Relaxed surfaces of MoPd25Sn6 (Pm-3m)

Miller indices refer to the conventional cell with roughly a = 7.9 Å. A slab's termination, or an adsorbate's site, needn't be the most stable one. Unless it was free, the lattice is the bulk crystal's, which may come from another functional.

A (111) slab (2 Mo, 50 Pd and 12 Sn atoms), relaxed in r2SCAN with the first 32 atoms held:
64
Lattice="11.2512 0 0 5.6256 9.7438 0 0 0 21.5338" pbc="T T F"
Pd 1.409 0.814 6.116
Pd 9.842 0.814 6.116
Pd 5.626 3.248 6.146
Sn 11.251 3.243 6.067
Pd 5.626 8.117 6.116
Sn 8.434 8.122 6.067
Sn 14.069 8.122 6.067
Pd 4.213 0.807 6.152
Pd 7.038 0.807 6.152
Pd 2.805 3.245 6.152
Pd 8.446 3.245 6.152
Pd 4.218 5.692 6.152
Pd 7.033 5.692 6.152
Pd 9.877 5.703 6.158
Pd 12.625 5.703 6.158
Pd 11.251 8.082 6.158
Sn 2.813 1.624 8.389
Pd 5.626 1.616 8.4
Sn 8.438 1.624 8.389
Pd 11.251 1.632 8.378
Pd 4.212 4.064 8.4
Pd 7.039 4.064 8.4
Pd 9.877 4.116 8.389
Pd 12.625 4.116 8.389
Sn 5.626 6.496 8.389
Pd 8.503 6.496 8.389
Mo 11.251 6.496 8.389
Pd 14 6.496 8.389
Pd 7.039 8.928 8.378
Pd 9.877 8.876 8.389
Pd 12.625 8.876 8.389
Pd 15.463 8.928 8.378
Pd 11.251 4.914 10.63
Pd 9.881 7.287 10.63
Pd 12.621 7.287 10.63
Pd 0 0 10.66
Sn 5.626 0.018 10.734
Pd 4.222 2.438 10.707
Pd 7.029 2.438 10.707
Pd 9.846 2.46 10.671
Pd 12.657 2.46 10.671
Sn 2.828 4.863 10.734
Pd 5.626 4.868 10.707
Sn 8.423 4.863 10.734
Pd 7.053 7.297 10.671
Pd 15.449 7.297 10.671
Pd 8.458 9.731 10.671
Pd 14.044 9.731 10.671
Mo 5.626 3.248 12.753
Pd 1.423 0.822 12.918
Pd 9.828 0.822 12.918
Pd 9.822 5.671 12.937
Pd 12.681 5.671 12.937
Pd 5.626 8.1 12.918
Pd 11.251 8.146 12.937
Pd 4.264 0.889 12.99
Pd 6.987 0.889 12.99
Pd 2.902 3.248 12.99
Pd 8.35 3.248 12.99
Sn 11.251 3.208 12.992
Pd 4.263 5.607 12.99
Pd 6.988 5.607 12.99
Sn 8.404 8.14 12.992
Sn 14.099 8.14 12.992

A (111) slab with H added as an adsorbate (1 H, 2 Mo, 50 Pd and 12 Sn atoms), relaxed in r2SCAN with the first 32 atoms held:
65
Lattice="11.2512 0 0 5.6256 9.7438 0 0 0 21.5338" pbc="T T F"
Pd 4.267 0.884 6.044
Pd 6.985 0.884 6.044
Sn 11.251 3.21 6.037
Pd 2.899 3.253 6.044
Pd 8.352 3.253 6.044
Pd 4.258 5.607 6.044
Pd 6.993 5.607 6.044
Sn 8.405 8.139 6.037
Sn 14.097 8.139 6.037
Pd 1.424 0.822 6.095
Pd 9.827 0.822 6.095
Pd 9.818 5.669 6.108
Pd 12.684 5.669 6.108
Pd 5.626 8.099 6.095
Pd 11.251 8.151 6.108
Mo 5.626 3.248 6.245
Pd 0 0 8.348
Pd 2.827 0 8.348
Sn 5.626 0 8.348
Pd 8.424 0 8.348
Pd 1.413 2.448 8.348
Pd 9.838 2.448 8.348
Pd 4.251 2.455 8.295
Pd 7 2.455 8.295
Pd 5.626 4.835 8.295
Sn 2.813 4.872 8.348
Sn 8.438 4.872 8.348
Pd 4.212 7.296 8.348
Pd 7.039 7.296 8.348
Pd 11.251 4.909 8.4
Pd 9.877 7.289 8.4
Pd 12.625 7.289 8.4
Pd 5.625 1.611 10.598
Pd 11.25 1.639 10.645
Pd 4.207 4.066 10.598
Pd 7.035 4.062 10.607
Pd 9.879 4.118 10.631
Pd 12.616 4.11 10.637
Pd 8.506 6.496 10.631
Pd 13.988 6.495 10.634
Pd 7.045 8.923 10.645
Pd 9.867 8.871 10.637
Pd 12.619 8.867 10.634
Pd 15.455 8.923 10.648
Sn 2.799 1.616 10.676
Sn 8.45 1.618 10.682
Sn 5.626 6.509 10.682
Mo 11.255 6.498 10.737
Pd 1.409 0.813 12.916
Pd 4.234 0.797 12.895
Pd 7.055 0.799 12.877
Pd 9.856 0.814 12.923
Pd 8.455 3.248 12.879
Pd 2.808 3.268 12.895
Pd 5.658 3.267 12.895
Pd 4.219 5.71 12.877
Pd 7.041 5.698 12.879
Pd 9.869 5.698 12.884
Pd 12.628 5.699 12.886
Pd 5.633 8.129 12.923
Pd 11.249 8.087 12.886
Sn 11.256 3.243 12.968
Sn 8.437 8.127 12.968
Sn 14.071 8.124 12.963
H 4.255 2.457 13.68

A (111) slab with H added as an adsorbate (1 H, 2 Mo, 50 Pd and 12 Sn atoms), relaxed in r2SCAN with the first 32 atoms held:
65
Lattice="11.2512 0 0 5.6256 9.7438 0 0 0 21.5338" pbc="T T F"
Pd 4.267 0.884 6.044
Pd 6.985 0.884 6.044
Sn 11.251 3.21 6.037
Pd 2.899 3.253 6.044
Pd 8.352 3.253 6.044
Pd 4.258 5.607 6.044
Pd 6.993 5.607 6.044
Sn 8.405 8.139 6.037
Sn 14.097 8.139 6.037
Pd 1.424 0.822 6.095
Pd 9.827 0.822 6.095
Pd 9.818 5.669 6.108
Pd 12.684 5.669 6.108
Pd 5.626 8.099 6.095
Pd 11.251 8.151 6.108
Mo 5.626 3.248 6.245
Pd 0 0 8.348
Pd 2.827 0 8.348
Sn 5.626 0 8.348
Pd 8.424 0 8.348
Pd 1.413 2.448 8.348
Pd 9.838 2.448 8.348
Pd 4.251 2.455 8.295
Pd 7 2.455 8.295
Pd 5.626 4.835 8.295
Sn 2.813 4.872 8.348
Sn 8.438 4.872 8.348
Pd 4.212 7.296 8.348
Pd 7.039 7.296 8.348
Pd 11.251 4.909 8.4
Pd 9.877 7.289 8.4
Pd 12.625 7.289 8.4
Pd 5.633 1.607 10.601
Pd 4.21 4.065 10.598
Pd 7.05 4.062 10.601
Pd 9.879 4.12 10.633
Pd 12.617 4.12 10.631
Pd 8.506 6.5 10.636
Pd 13.991 6.501 10.631
Pd 7.042 8.926 10.646
Pd 9.875 8.871 10.636
Pd 12.623 8.872 10.633
Sn 2.801 1.619 10.682
Sn 8.448 1.618 10.704
Pd 11.239 1.638 10.654
Sn 5.624 6.509 10.682
Mo 11.247 6.499 10.737
Pd 15.452 8.935 10.654
Pd 1.398 0.811 12.921
Pd 4.216 0.809 12.874
Pd 7.04 0.803 12.932
Pd 2.8 3.25 12.876
Pd 8.45 3.245 12.932
Pd 5.604 3.26 12.853
Pd 4.211 5.694 12.876
Pd 7.033 5.688 12.874
Pd 9.866 5.701 12.887
Pd 12.627 5.702 12.883
Pd 5.622 8.127 12.921
Pd 11.247 8.092 12.887
Pd 9.832 0.819 13.004
Sn 11.255 3.247 12.958
Sn 8.429 8.125 12.965
Sn 14.067 8.117 12.958
H 8.366 1.666 13.834

A (111) slab with H added as an adsorbate (1 H, 2 Mo, 50 Pd and 12 Sn atoms), relaxed in r2SCAN with the first 32 atoms held:
65
Lattice="11.2512 0 0 5.6256 9.7438 0 0 0 21.5338" pbc="T T F"
Pd 1.409 0.814 6.116
Pd 9.842 0.814 6.116
Pd 5.626 3.248 6.146
Sn 11.251 3.243 6.067
Pd 5.626 8.117 6.116
Sn 8.434 8.122 6.067
Sn 14.069 8.122 6.067
Pd 4.213 0.807 6.152
Pd 7.038 0.807 6.152
Pd 2.805 3.245 6.152
Pd 8.446 3.245 6.152
Pd 4.218 5.692 6.152
Pd 7.033 5.692 6.152
Pd 9.877 5.703 6.158
Pd 12.625 5.703 6.158
Pd 11.251 8.082 6.158
Sn 2.813 1.624 8.389
Pd 5.626 1.616 8.4
Sn 8.438 1.624 8.389
Pd 11.251 1.632 8.378
Pd 4.212 4.064 8.4
Pd 7.039 4.064 8.4
Pd 9.877 4.116 8.389
Pd 12.625 4.116 8.389
Sn 5.626 6.496 8.389
Pd 8.503 6.496 8.389
Mo 11.251 6.496 8.389
Pd 14 6.496 8.389
Pd 7.039 8.928 8.378
Pd 9.877 8.876 8.389
Pd 12.625 8.876 8.389
Pd 15.463 8.928 8.378
Pd 11.251 4.913 10.628
Pd 9.881 7.287 10.628
Pd 12.622 7.287 10.628
Pd 0 0 10.671
Sn 5.626 0.023 10.739
Pd 4.223 2.438 10.707
Pd 7.028 2.438 10.707
Pd 9.846 2.458 10.671
Pd 12.656 2.458 10.671
Sn 2.833 4.86 10.739
Pd 5.626 4.867 10.707
Sn 8.418 4.86 10.739
Pd 7.052 7.298 10.671
Pd 15.451 7.298 10.671
Pd 8.456 9.732 10.671
Pd 14.046 9.732 10.671
Mo 5.626 3.248 12.802
Pd 1.421 0.821 12.926
Pd 9.83 0.821 12.926
Pd 9.827 5.673 12.936
Pd 12.676 5.673 12.936
Pd 5.626 8.103 12.926
Pd 11.251 8.141 12.936
Pd 4.257 0.877 12.987
Pd 6.994 0.877 12.987
Pd 2.888 3.248 12.987
Pd 8.363 3.248 12.987
Sn 11.251 3.209 12.996
Pd 4.257 5.618 12.987
Pd 6.995 5.618 12.987
Sn 8.405 8.139 12.996
Sn 14.098 8.139 12.996
H 5.626 3.248 14.513

A (111) slab with N added as an adsorbate (2 Mo, 1 N, 50 Pd and 12 Sn atoms), relaxed in r2SCAN with the first 32 atoms held:
65
Lattice="11.2512 0 0 5.6256 9.7438 0 0 0 21.5338" pbc="T T F"
Pd 1.409 0.814 6.116
Pd 9.842 0.814 6.116
Pd 5.626 3.248 6.146
Sn 11.251 3.243 6.067
Pd 5.626 8.117 6.116
Sn 8.434 8.122 6.067
Sn 14.069 8.122 6.067
Pd 4.213 0.807 6.152
Pd 7.038 0.807 6.152
Pd 2.805 3.245 6.152
Pd 8.446 3.245 6.152
Pd 4.218 5.692 6.152
Pd 7.033 5.692 6.152
Pd 9.877 5.703 6.158
Pd 12.625 5.703 6.158
Pd 11.251 8.082 6.158
Sn 2.813 1.624 8.389
Pd 5.626 1.616 8.4
Sn 8.438 1.624 8.389
Pd 11.251 1.632 8.378
Pd 4.212 4.064 8.4
Pd 7.039 4.064 8.4
Pd 9.877 4.116 8.389
Pd 12.625 4.116 8.389
Sn 5.626 6.496 8.389
Pd 8.503 6.496 8.389
Mo 11.251 6.496 8.389
Pd 14 6.496 8.389
Pd 7.039 8.928 8.378
Pd 9.877 8.876 8.389
Pd 12.625 8.876 8.389
Pd 15.463 8.928 8.378
Pd 11.24 4.91 10.623
Pd 9.872 7.279 10.623
Pd 12.614 7.283 10.618
Pd 16.871 9.74 10.647
Sn 5.611 0.022 10.728
Pd 4.231 2.443 10.724
Pd 7.021 2.417 10.703
Pd 9.845 2.457 10.671
Pd 12.665 2.466 10.688
Sn 2.825 4.848 10.728
Sn 8.399 4.849 10.746
Pd 5.604 4.872 10.703
Pd 7.051 7.298 10.671
Pd 15.444 7.291 10.666
Pd 8.468 9.735 10.688
Pd 14.036 9.729 10.666
Mo 5.743 3.316 12.843
Pd 1.346 0.777 12.914
Pd 9.821 0.806 12.915
Pd 9.81 5.664 12.932
Pd 12.647 5.681 12.912
Pd 5.608 8.102 12.915
Pd 11.243 8.112 12.912
Pd 7.007 0.819 12.978
Pd 8.371 3.234 13.022
Sn 11.232 3.202 13.005
Pd 6.986 5.633 13.022
Pd 4.213 5.659 12.978
Sn 8.389 8.126 13.005
Sn 14.09 8.135 12.976
Pd 4.164 0.773 13.068
Pd 2.751 3.22 13.068
N 4.546 2.625 13.935

A (111) slab with N added as an adsorbate (2 Mo, 1 N, 50 Pd and 12 Sn atoms), relaxed in r2SCAN with the first 32 atoms held:
65
Lattice="11.2512 0 0 5.6256 9.7438 0 0 0 21.5338" pbc="T T F"
Pd 1.409 0.814 6.116
Pd 9.842 0.814 6.116
Pd 5.626 3.248 6.146
Sn 11.251 3.243 6.067
Pd 5.626 8.117 6.116
Sn 8.434 8.122 6.067
Sn 14.069 8.122 6.067
Pd 4.213 0.807 6.152
Pd 7.038 0.807 6.152
Pd 2.805 3.245 6.152
Pd 8.446 3.245 6.152
Pd 4.218 5.692 6.152
Pd 7.033 5.692 6.152
Pd 9.877 5.703 6.158
Pd 12.625 5.703 6.158
Pd 11.251 8.082 6.158
Sn 2.813 1.624 8.389
Pd 5.626 1.616 8.4
Sn 8.438 1.624 8.389
Pd 11.251 1.632 8.378
Pd 4.212 4.064 8.4
Pd 7.039 4.064 8.4
Pd 9.877 4.116 8.389
Pd 12.625 4.116 8.389
Sn 5.626 6.496 8.389
Pd 8.503 6.496 8.389
Mo 11.251 6.496 8.389
Pd 14 6.496 8.389
Pd 7.039 8.928 8.378
Pd 9.877 8.876 8.389
Pd 12.625 8.876 8.389
Pd 15.463 8.928 8.378
Pd 11.242 4.919 10.622
Pd 9.875 7.29 10.619
Pd 12.612 7.292 10.622
Pd 2.824 0.002 10.656
Sn 5.62 0.044 10.734
Pd 11.241 0.006 10.657
Pd 7.07 2.414 10.651
Pd 4.24 2.461 10.715
Pd 9.865 2.459 10.675
Pd 12.679 2.479 10.689
Pd 5.615 4.841 10.715
Sn 8.398 4.855 10.734
Pd 7.036 7.298 10.656
Pd 15.444 7.268 10.689
Pd 14.054 9.715 10.675
Sn 2.833 4.861 10.753
Pd 1.394 0.799 12.917
Pd 9.816 0.829 12.925
Mo 5.615 3.254 12.925
Pd 9.803 5.677 12.921
Pd 12.612 5.71 12.923
Pd 5.631 8.138 12.917
Pd 11.236 8.16 12.921
Pd 4.215 0.859 12.964
Pd 6.978 0.884 12.991
Sn 11.231 3.209 12.992
Pd 8.349 3.259 12.991
Pd 6.989 5.664 12.964
Sn 8.401 8.141 12.979
Sn 14.088 8.157 12.992
Pd 2.738 3.246 13.062
Pd 4.183 5.75 13.062
N 4.513 3.89 14.105

A (111) slab with N added as an adsorbate (2 Mo, 1 N, 50 Pd and 12 Sn atoms), relaxed in r2SCAN with the first 32 atoms held:
65
Lattice="11.2512 0 0 5.6256 9.7438 0 0 0 21.5338" pbc="T T F"
Pd 1.409 0.814 6.116
Pd 9.842 0.814 6.116
Pd 5.626 3.248 6.146
Sn 11.251 3.243 6.067
Pd 5.626 8.117 6.116
Sn 8.434 8.122 6.067
Sn 14.069 8.122 6.067
Pd 4.213 0.807 6.152
Pd 7.038 0.807 6.152
Pd 2.805 3.245 6.152
Pd 8.446 3.245 6.152
Pd 4.218 5.692 6.152
Pd 7.033 5.692 6.152
Pd 9.877 5.703 6.158
Pd 12.625 5.703 6.158
Pd 11.251 8.082 6.158
Sn 2.813 1.624 8.389
Pd 5.626 1.616 8.4
Sn 8.438 1.624 8.389
Pd 11.251 1.632 8.378
Pd 4.212 4.064 8.4
Pd 7.039 4.064 8.4
Pd 9.877 4.116 8.389
Pd 12.625 4.116 8.389
Sn 5.626 6.496 8.389
Pd 8.503 6.496 8.389
Mo 11.251 6.496 8.389
Pd 14 6.496 8.389
Pd 7.039 8.928 8.378
Pd 9.877 8.876 8.389
Pd 12.625 8.876 8.389
Pd 15.463 8.928 8.378
Pd 11.251 4.915 10.622
Pd 9.882 7.287 10.622
Pd 12.621 7.287 10.622
Pd 0 0 10.664
Sn 5.626 0.045 10.728
Pd 4.228 2.441 10.693
Pd 7.023 2.441 10.693
Pd 9.847 2.455 10.666
Pd 12.656 2.455 10.666
Sn 2.852 4.849 10.728
Sn 8.4 4.849 10.728
Pd 5.626 4.862 10.693
Pd 7.049 7.3 10.666
Pd 15.453 7.3 10.666
Pd 8.454 9.733 10.666
Pd 14.049 9.733 10.666
Pd 1.414 0.816 12.923
Pd 9.837 0.816 12.923
Pd 9.835 5.678 12.918
Pd 12.667 5.678 12.918
Pd 5.626 8.111 12.923
Pd 11.251 8.131 12.918
Pd 4.24 0.849 12.971
Pd 7.012 0.849 12.971
Pd 2.855 3.247 12.971
Pd 8.397 3.247 12.971
Sn 11.251 3.207 12.972
Pd 4.241 5.648 12.971
Pd 7.011 5.648 12.971
Sn 8.403 8.14 12.972
Sn 14.099 8.14 12.972
Mo 5.626 3.248 13.14
N 5.626 3.248 14.788
